Relaxed surfaces of ZnTi6Li2 (I4/mmm)

Miller indices refer to the conventional cell with roughly a = 2.8 Å, c = 37.9 Å. A slab's termination, or an adsorbate's site, needn't be the most stable one. Unless it was free, the lattice is the bulk crystal's, which may come from another functional.

A (001) slab (2 Li, 6 Ti and 1 Zn atoms), relaxed in r2SCAN+rVV10 with the first 3 atoms held:
9
Lattice="2.9014 0 0 0 2.9014 0 0 0 30.7675" pbc="T T F"
Zn 1.451 1.451 13.315
Ti 0 0 15.129
Ti 1.451 1.451 17.002
Li 0 0 7.315
Ti 1.451 1.451 9.605
Ti 0 0 11.489
Li 0 0 19.358
Ti 1.451 1.451 21.732
Ti 0 0 23.531

A (001) slab (2 Li, 6 Ti and 1 Zn atoms), relaxed in r2SCAN+rVV10 with the first 3 atoms held:
9
Lattice="2.9014 0 0 0 2.9014 0 0 0 30.8001" pbc="T T F"
Ti 1.451 1.451 12.851
Ti 0 0 14.724
Li 1.451 1.451 17.002
Ti 0 0 7.39
Ti 1.451 1.451 9.23
Zn 0 0 11.04
Ti 0 0 19.34
Ti 1.451 1.451 21.171
Li 0 0 23.471
